Relaxed structures from a DFT study of Zn on B's site in free-standing monolayer h-BN

They can include metastable forms and reference structures, such as a clean host or a free molecule. Learned potentials proposed many of the starting structures, and made any amorphous part.

A slab (B80N81Zn, charge -1), relaxed in HSE06:
162
Lattice="22.4557 0 0 -11.2278 19.4472 0 0 0 16" pbc="T T F"
N -2.497 10.083 7.049
N -0.001 10.082 7.016
N 2.494 10.082 7.016
B -1.249 10.802 7.017
B 1.247 10.802 7.001
B 3.742 10.803 7.027
N -3.744 12.244 7.05
N -1.249 12.244 6.995
N 1.247 12.244 6.982
N 3.743 12.244 7.02
B -2.498 12.964 7.018
B -0.001 12.964 6.983
B 2.496 12.965 7
N -2.497 14.405 7.018
N -0.001 14.405 6.983
N 2.495 14.405 7.008
B -1.25 15.126 7.003
B 1.248 15.126 7
N -1.249 16.566 7.018
N 1.247 16.566 7.021
B -0.001 17.287 7.029
B 9.978 -0.001 7.086
B 12.476 -0.001 7.097
N 9.977 1.44 7.116
N 12.476 1.44 7.131
B 11.227 2.159 7.128
N 11.227 3.6 7.148
N -3.745 7.923 7.143
N -1.249 7.922 7.11
N 1.246 7.922 7.091
N 3.742 7.922 7.092
N 6.236 7.92 7.114
N 8.731 7.922 7.147
B -4.991 8.642 7.139
B -2.496 8.64 7.097
B -0.002 8.639 7.069
B 2.493 8.64 7.062
B 4.988 8.641 7.084
B 7.483 8.643 7.127
N -4.992 10.083 7.107
N 4.99 10.083 7.057
N 7.486 10.085 7.13
B -6.239 10.804 7.14
B -3.744 10.803 7.066
B 6.238 10.805 7.096
N -6.239 12.243 7.144
N 6.237 12.243 7.111
B -4.993 12.965 7.099
B 4.992 12.966 7.073
N -4.991 14.404 7.113
N 4.99 14.405 7.101
B -3.747 15.126 7.071
B 3.745 15.127 7.067
N -3.744 16.565 7.093
N 3.742 16.566 7.101
B -2.499 17.286 7.064
B 2.497 17.287 7.074
N -2.496 18.727 7.094
N -0.001 18.727 7.058
N 2.494 18.727 7.112
B 7.481 -0.002 7.177
B 14.972 -0.001 7.205
N 7.479 1.44 7.208
N 14.974 1.44 7.245
B 8.725 2.158 7.161
B 13.729 2.158 7.191
N 8.729 3.6 7.169
N 13.724 3.6 7.204
B 7.477 4.317 7.203
B 9.977 4.319 7.154
B 12.477 4.319 7.174
N 2.497 5.767 7.237
N 4.986 5.757 7.207
N 7.482 5.76 7.169
N 9.978 5.761 7.156
N 12.475 5.761 7.177
N 14.971 5.76 7.221
B -3.743 6.481 7.224
B -1.249 6.479 7.215
B 1.245 6.479 7.197
B 3.739 6.48 7.175
B 6.231 6.477 7.16
B 8.729 6.481 7.154
B 11.227 6.482 7.167
B 13.724 6.481 7.192
B 16.222 6.477 7.218
N 11.227 7.923 7.177
N 13.722 7.922 7.186
N 16.217 7.921 7.173
B 9.979 8.645 7.173
B 12.474 8.645 7.192
B 14.97 8.643 7.176
N 9.98 10.085 7.204
N 12.474 10.085 7.222
N 14.968 10.084 7.173
B 8.733 10.81 7.191
B 13.72 10.81 7.219
N 8.734 12.248 7.246
B -7.487 12.966 7.226
B 7.485 12.967 7.205
B -6.241 15.126 7.218
B 6.239 15.127 7.216
B -4.994 17.286 7.2
B 4.992 17.287 7.216
N -4.985 18.726 7.24
B 6.223 2.155 7.314
N 6.234 3.599 7.281
N 16.219 3.599 7.332
B 4.978 4.311 7.313
B 14.976 4.317 7.251
N -2.5 5.768 7.273
N -0.001 5.767 7.275
N 17.466 5.758 7.264
B 11.226 10.811 7.251
N 11.226 12.246 7.333
N 13.72 12.248 7.266
N -7.482 14.398 7.276
N 7.481 14.399 7.269
N -6.234 16.562 7.278
N 6.231 16.562 7.29
N 4.982 18.726 7.269
B 16.23 2.155 7.358
B 2.495 4.329 7.42
B 17.475 4.312 7.364
B 9.982 12.978 7.358
B 12.471 12.978 7.366
B -6.231 19.443 7.422
N 4.986 1.44 7.46
N 17.467 1.44 7.5
N 3.74 3.598 7.458
N 18.713 3.598 7.501
B -2.497 4.33 7.452
B -0.001 4.331 7.495
N 9.981 14.407 7.501
N 12.473 14.407 7.503
B -8.727 15.119 7.454
B 8.724 15.119 7.455
B -7.477 17.281 7.498
B 7.475 17.28 7.516
B 6.228 19.443 7.455
B 3.72 2.148 7.625
N -1.263 3.639 7.604
N 1.262 3.639 7.589
N -8.708 16.534 7.607
N 8.705 16.533 7.619
N -7.445 18.72 7.591
N 7.443 18.719 7.619
B 18.734 2.148 7.662
B 11.227 15.15 7.664
N 2.505 1.446 7.957
N 19.952 1.445 7.982
B -1.244 2.244 8.047
B 1.246 2.244 8.033
N 11.227 16.556 7.983
B -9.907 17.248 8.049
B -8.662 19.405 8.035
B 9.906 17.247 8.06
B 8.661 19.403 8.059
N 0.003 1.758 8.48
N -9.704 18.571 8.481
N 9.705 18.568 8.501
Zn 0.003 0.002 9.018

A slab (B80N81Zn, charge +1, net moment 2 μB), relaxed in rev-vdW-DF2:
162
Lattice="22.5838 0 0 -11.2919 19.5581 0 0 0 16" pbc="T T F"
N -2.51 10.14 7.027
N 0 10.139 7.02
N 2.51 10.14 7.028
B -3.765 10.865 7.031
B -1.256 10.865 7.008
B 1.256 10.865 7.008
B 3.765 10.865 7.032
N -3.765 12.314 7.026
N -1.255 12.314 6.988
N 1.255 12.314 6.988
N 3.765 12.314 7.026
B -2.511 13.039 7.007
B 0 13.039 6.984
B 2.511 13.038 7.006
N -2.511 14.489 7.019
N 0 14.488 6.988
N 2.511 14.489 7.017
B -1.255 15.213 7.007
B 1.255 15.213 7.006
N -1.255 16.662 7.028
N 1.255 16.662 7.026
B 0 17.386 7.032
B 10.038 0.002 7.079
B 12.546 0.002 7.077
N 10.036 1.45 7.094
N 12.548 1.45 7.092
B 8.781 2.174 7.136
B 11.292 2.174 7.088
B 13.802 2.174 7.132
N 8.781 3.622 7.13
N 11.292 3.622 7.089
N 13.802 3.622 7.125
B 10.037 4.346 7.098
B 12.547 4.346 7.096
N 7.527 5.794 7.13
N 10.037 5.795 7.089
N 12.547 5.795 7.087
N 15.056 5.794 7.125
B 6.273 6.518 7.137
B 8.783 6.519 7.098
B 11.292 6.519 7.083
B 13.801 6.519 7.095
B 16.31 6.518 7.131
N -3.765 7.968 7.1
N -1.255 7.967 7.11
N 1.255 7.967 7.111
N 3.765 7.968 7.104
N 6.274 7.966 7.095
N 8.783 7.968 7.089
N 11.292 7.968 7.086
N 13.801 7.968 7.086
N 16.31 7.966 7.09
B -5.02 8.692 7.076
B -2.511 8.692 7.075
B 0 8.692 7.078
B 2.511 8.692 7.077
B 5.02 8.692 7.08
B 7.529 8.692 7.088
B 10.037 8.693 7.095
B 12.546 8.693 7.094
B 15.055 8.692 7.084
N -5.02 10.141 7.051
N 5.02 10.141 7.053
N 7.529 10.142 7.091
N 10.038 10.142 7.124
N 12.546 10.142 7.123
N 15.054 10.142 7.089
B -6.275 10.864 7.075
B 6.274 10.864 7.077
B 8.784 10.866 7.131
B 13.8 10.866 7.13
N -6.274 12.313 7.099
N 6.274 12.313 7.098
B -5.02 13.037 7.074
B 5.02 13.037 7.073
N -5.02 14.488 7.108
N 5.02 14.488 7.105
B -3.764 15.212 7.076
B 3.764 15.212 7.073
N -3.765 16.662 7.11
N 3.765 16.662 7.106
B -2.509 17.387 7.076
B 2.509 17.386 7.073
N -2.509 18.835 7.103
N 0 18.835 7.053
N 2.509 18.835 7.099
B 7.533 0.001 7.181
B 15.051 0.001 7.175
N 7.525 1.45 7.195
N 15.059 1.45 7.189
N 6.272 3.621 7.243
N 16.311 3.621 7.237
B 7.527 4.346 7.164
B 15.056 4.346 7.158
N 5.018 5.792 7.196
N 17.565 5.792 7.19
B -3.767 6.523 7.177
B -1.258 6.523 7.212
B 1.258 6.523 7.213
B 3.767 6.523 7.181
B 11.292 10.866 7.157
N 8.785 12.316 7.188
N 11.292 12.315 7.235
N 13.799 12.316 7.188
B -7.527 13.034 7.175
B 7.527 13.034 7.174
N -7.525 14.481 7.248
N 7.525 14.481 7.245
B -6.272 15.207 7.21
B 6.272 15.207 7.206
B -5.013 17.386 7.212
B 5.013 17.386 7.207
N 5.011 18.834 7.246
B 6.272 2.174 7.28
B 16.312 2.174 7.275
B 5.019 4.345 7.281
B 17.565 4.344 7.275
N -2.514 5.801 7.25
N 0 5.799 7.287
N 2.514 5.801 7.253
B 10.039 13.039 7.273
B 12.545 13.039 7.273
N -6.27 16.659 7.285
N 6.27 16.659 7.281
N -5.011 18.834 7.252
B 5.039 0.001 7.403
B 17.545 0.001 7.398
N 5.018 1.45 7.417
N 17.566 1.45 7.412
N 3.765 3.621 7.417
N 18.819 3.621 7.413
B -2.52 4.363 7.402
B 2.521 4.363 7.404
N 10.039 14.487 7.41
N 12.545 14.487 7.41
B -8.774 15.194 7.399
B 8.774 15.194 7.397
B 3.761 2.171 7.546
B 18.823 2.171 7.543
B 0 4.367 7.479
B 11.292 15.216 7.54
B -7.51 17.375 7.477
B 7.51 17.375 7.474
N -1.269 3.655 7.558
N 1.269 3.655 7.559
N -8.761 16.632 7.556
N 8.761 16.632 7.553
N -7.493 18.829 7.557
N 7.493 18.83 7.554
N 2.515 1.452 7.816
N 20.068 1.452 7.815
N 11.292 16.653 7.813
B -1.273 2.241 7.889
B 1.273 2.241 7.89
B -9.988 17.334 7.887
B 9.987 17.335 7.886
B -8.714 19.54 7.888
B 8.714 19.54 7.887
N -0.001 1.713 8.302
N -9.808 18.701 8.3
N 9.808 18.701 8.3
Zn -0.001 -0.001 9.016

A slab (B80N81Zn, net moment 1 μB), relaxed in rev-vdW-DF2:
162
Lattice="22.5838 0 0 -11.2919 19.5581 0 0 0 16" pbc="T T F"
N -0.003 10.142 7.042
N 2.507 10.142 7.024
N 5.018 10.141 7.044
B -1.259 10.866 7.049
B 1.252 10.866 7.018
B 3.763 10.865 7.023
N -1.26 12.316 7.032
N 1.251 12.315 7.001
N 3.761 12.314 7.016
B -0.004 13.04 7.014
B 2.507 13.039 7.009
N -0.005 14.489 7.021
N 2.506 14.488 7.023
B 1.251 15.213 7.029
B 10.037 0.001 7.14
B 12.548 0 7.138
B 6.274 6.519 7.149
B 8.785 6.518 7.149
N -1.257 7.97 7.141
N 1.254 7.971 7.108
N 3.765 7.971 7.09
N 6.274 7.967 7.101
N 8.784 7.966 7.132
B -2.512 8.692 7.13
B -0.003 8.694 7.093
B 2.509 8.694 7.069
B 5.02 8.693 7.074
B 7.529 8.691 7.107
N -5.021 10.14 7.138
N -2.513 10.142 7.084
N 7.529 10.139 7.1
B -3.767 10.866 7.103
B 6.273 10.863 7.07
B 8.783 10.863 7.149
N -3.769 12.316 7.096
N 6.271 12.31 7.081
B -5.023 13.039 7.149
B -2.514 13.04 7.064
B 5.017 13.037 7.056
N -2.516 14.49 7.075
N 5.015 14.485 7.089
B -3.77 15.214 7.137
B -1.259 15.214 7.054
B 3.761 15.212 7.071
N -1.259 16.663 7.078
N 1.252 16.662 7.057
N 3.761 16.66 7.114
B -2.513 17.387 7.132
B -0.003 17.386 7.078
B 2.508 17.386 7.101
N 0 18.835 7.11
N 2.51 18.834 7.145
B 7.529 0.002 7.232
B 15.057 -0.002 7.227
N 10.038 1.449 7.161
N 12.551 1.448 7.168
N 7.526 1.451 7.242
B 8.782 2.173 7.194
B 11.295 2.172 7.165
B 13.809 2.17 7.218
N 8.784 3.622 7.187
N 11.296 3.62 7.174
N 13.807 3.619 7.226
B 7.529 4.346 7.203
B 10.04 4.345 7.171
B 12.552 4.343 7.193
N 2.515 5.808 7.233
N 5.02 5.796 7.193
N 7.53 5.794 7.164
N 10.04 5.793 7.161
N 12.55 5.792 7.188
N 15.061 5.79 7.235
B -1.257 6.523 7.242
B 1.256 6.525 7.208
B 3.767 6.526 7.167
B 11.295 6.516 7.169
B 13.806 6.515 7.201
B 16.316 6.513 7.235
N -3.765 7.967 7.174
N 11.294 7.965 7.167
N 13.803 7.964 7.189
N 16.312 7.963 7.192
B -5.019 8.69 7.166
B 10.039 8.69 7.152
B 12.548 8.689 7.183
B 15.058 8.689 7.186
N 10.038 10.139 7.169
N 12.547 10.138 7.201
N 15.055 10.139 7.184
B 11.291 10.863 7.213
B 13.8 10.864 7.213
B 16.309 10.863 7.165
N -6.276 12.313 7.18
N 8.782 12.311 7.192
B 7.524 13.031 7.159
B 15.053 13.035 7.249
N -5.025 14.489 7.176
N 7.519 14.475 7.223
B 6.268 15.207 7.191
N -3.77 16.663 7.168
B 5.014 17.383 7.219
N -2.511 18.836 7.159
N 15.065 1.447 7.266
B 6.271 2.177 7.313
N 6.275 3.624 7.269
N 16.318 3.616 7.342
B 5.019 4.348 7.289
B 15.064 4.341 7.265
N -2.51 5.798 7.301
N 0 5.805 7.294
N 17.57 5.787 7.284
B -3.763 6.518 7.251
N 11.29 12.31 7.279
N 13.797 12.313 7.26
B 10.035 13.036 7.293
B 12.541 13.037 7.326
N -7.53 14.482 7.313
B -6.278 15.211 7.271
N -6.278 16.662 7.332
N 6.264 16.654 7.277
B -5.021 17.388 7.265
N -5.016 18.837 7.301
N 5.015 18.831 7.28
B 5.031 0.007 7.437
N 5.017 1.455 7.439
B 16.324 2.167 7.363
N 3.768 3.63 7.419
B 17.576 4.336 7.372
B 2.521 4.37 7.395
N 10.031 14.478 7.423
N 12.539 14.484 7.45
B 8.766 15.188 7.393
B 13.8 15.196 7.447
B 6.265 19.551 7.447
N 17.577 1.444 7.491
N 18.829 3.612 7.498
B -2.509 4.355 7.458
B 0.001 4.37 7.496
B -7.525 17.382 7.502
B 7.506 17.37 7.488
B 3.759 2.181 7.557
B 18.841 2.159 7.636
N -1.259 3.653 7.601
N 1.274 3.672 7.568
B 11.281 15.211 7.565
N -8.775 16.636 7.58
N 8.748 16.617 7.567
N -7.504 18.837 7.575
N 7.497 18.82 7.594
N 2.515 1.471 7.823
N 11.273 16.643 7.831
B 2.559 0.008 7.86
N 20.085 1.44 7.936
B 1.273 2.272 7.949
B 12.563 17.337 7.864
B -1.247 2.244 7.993
B 9.957 17.318 7.954
B 8.722 19.512 7.994
N -9.844 18.722 8.205
N 0.033 1.749 8.415
N 9.79 18.653 8.42
Zn 22.573 0.004 8.999

A slab (B80N81Zn, charge -1), relaxed in rev-vdW-DF2:
162
Lattice="22.5838 0 0 -11.2919 19.5581 0 0 0 16" pbc="T T F"
N -2.509 10.14 7.013
N 0.001 10.14 7
N 2.51 10.14 7.024
B -3.764 10.865 7.025
B -1.254 10.864 6.992
B 1.255 10.864 6.995
B 3.765 10.865 7.04
N -3.765 12.315 7.018
N -1.255 12.314 6.974
N 1.255 12.314 6.975
N 3.765 12.314 7.025
B -2.511 13.04 6.998
B 0 13.039 6.974
B 2.511 13.039 6.999
N -2.51 14.488 7.016
N 0 14.488 6.986
N 2.51 14.488 7.011
B -1.256 15.213 7.013
B 1.256 15.213 7.009
N -1.255 16.661 7.049
N 1.255 16.661 7.041
B 10.036 0 7.148
B 12.548 0 7.133
N -3.764 7.968 7.101
N -1.254 7.967 7.092
N 1.256 7.967 7.102
N 3.765 7.968 7.132
N 16.312 7.966 7.125
B -5.017 8.691 7.09
B -2.508 8.69 7.064
B 0.001 8.689 7.06
B 2.509 8.689 7.081
B 5.018 8.691 7.127
B 15.057 8.693 7.134
N -5.019 10.141 7.057
N 5.019 10.14 7.084
N 15.055 10.143 7.127
B -6.274 10.867 7.092
B 6.274 10.866 7.12
N -6.274 12.314 7.104
N 6.273 12.313 7.122
B -5.021 13.041 7.07
B 5.021 13.04 7.079
N -5.019 14.488 7.102
N 5.019 14.487 7.102
B -3.767 15.214 7.076
B 3.767 15.213 7.069
N -3.764 16.661 7.121
N 3.764 16.66 7.106
B -2.512 17.386 7.105
B 0 17.386 7.062
B 2.512 17.386 7.089
N 0 18.834 7.106
N 2.508 18.834 7.131
B 7.527 -0.001 7.243
B 15.058 -0.001 7.21
N 10.036 1.449 7.188
N 12.548 1.449 7.169
N 15.061 1.448 7.247
B 8.777 2.171 7.243
B 11.292 2.172 7.185
B 13.808 2.171 7.207
N 11.292 3.622 7.202
N 13.804 3.621 7.213
B 10.036 4.345 7.224
B 12.549 4.345 7.2
B 15.063 4.343 7.237
N 10.037 5.795 7.217
N 12.548 5.795 7.192
N 15.058 5.793 7.195
N 17.568 5.791 7.226
B -3.762 6.517 7.189
B -1.253 6.516 7.205
B 1.255 6.517 7.218
B 3.763 6.518 7.227
B 6.269 6.515 7.233
B 8.78 6.518 7.221
B 11.292 6.519 7.199
B 13.804 6.518 7.179
B 16.316 6.515 7.179
N 6.273 7.966 7.173
N 8.783 7.968 7.199
N 11.292 7.969 7.194
N 13.802 7.968 7.16
B 7.527 8.693 7.176
B 10.037 8.695 7.201
B 12.547 8.696 7.181
N 7.529 10.142 7.161
N 10.038 10.143 7.216
N 12.546 10.144 7.2
B 8.784 10.872 7.206
B 11.292 10.873 7.242
B 13.8 10.873 7.183
N 8.785 12.318 7.248
N 13.799 12.319 7.232
B -7.529 13.042 7.194
B 7.528 13.04 7.208
B -6.275 15.214 7.213
B 6.275 15.213 7.212
B -5.021 17.386 7.232
B 5.021 17.385 7.213
N -2.508 18.834 7.155
N 7.524 1.449 7.289
B 16.324 2.169 7.345
N 8.781 3.621 7.256
N 16.314 3.62 7.311
B 7.522 4.343 7.291
B 17.576 4.337 7.337
N -2.512 5.801 7.253
N 0 5.801 7.285
N 2.513 5.801 7.28
N 5.017 5.791 7.278
N 7.527 5.794 7.252
N 11.292 12.317 7.318
B 12.544 13.053 7.343
N -7.525 14.483 7.259
N 7.524 14.481 7.264
N -6.268 16.658 7.294
N 6.268 16.657 7.282
N -5.011 18.833 7.293
N 5.012 18.833 7.263
B 6.261 2.169 7.392
N 6.272 3.621 7.367
B 5.009 4.338 7.387
B -2.51 4.355 7.439
B 10.04 13.052 7.35
B -8.776 15.207 7.445
B 8.775 15.206 7.446
B 6.265 19.554 7.443
N 5.016 1.449 7.524
N 17.568 1.449 7.484
N 3.762 3.62 7.52
N 18.822 3.619 7.481
B 0 4.357 7.511
B 2.51 4.355 7.466
N 10.038 14.49 7.491
N 12.545 14.49 7.487
B -7.519 17.38 7.517
B 7.518 17.379 7.504
B -6.265 19.555 7.473
B 18.841 2.161 7.648
N -1.269 3.66 7.61
N 1.268 3.66 7.622
N -8.757 16.629 7.615
N 8.756 16.628 7.609
N -7.488 18.827 7.627
N 7.487 18.827 7.606
B 3.743 2.161 7.681
B 11.292 15.235 7.654
N 2.517 1.454 7.997
N 20.064 1.454 7.976
N 11.291 16.648 7.981
B 8.711 19.516 8.05
B -1.256 2.256 8.054
B 1.251 2.256 8.065
B -9.967 17.343 8.058
B 9.964 17.344 8.052
B -8.714 19.515 8.067
N -0.004 1.765 8.496
N -9.767 18.674 8.497
N 9.763 18.676 8.486
Zn 22.58 -0.001 9.026
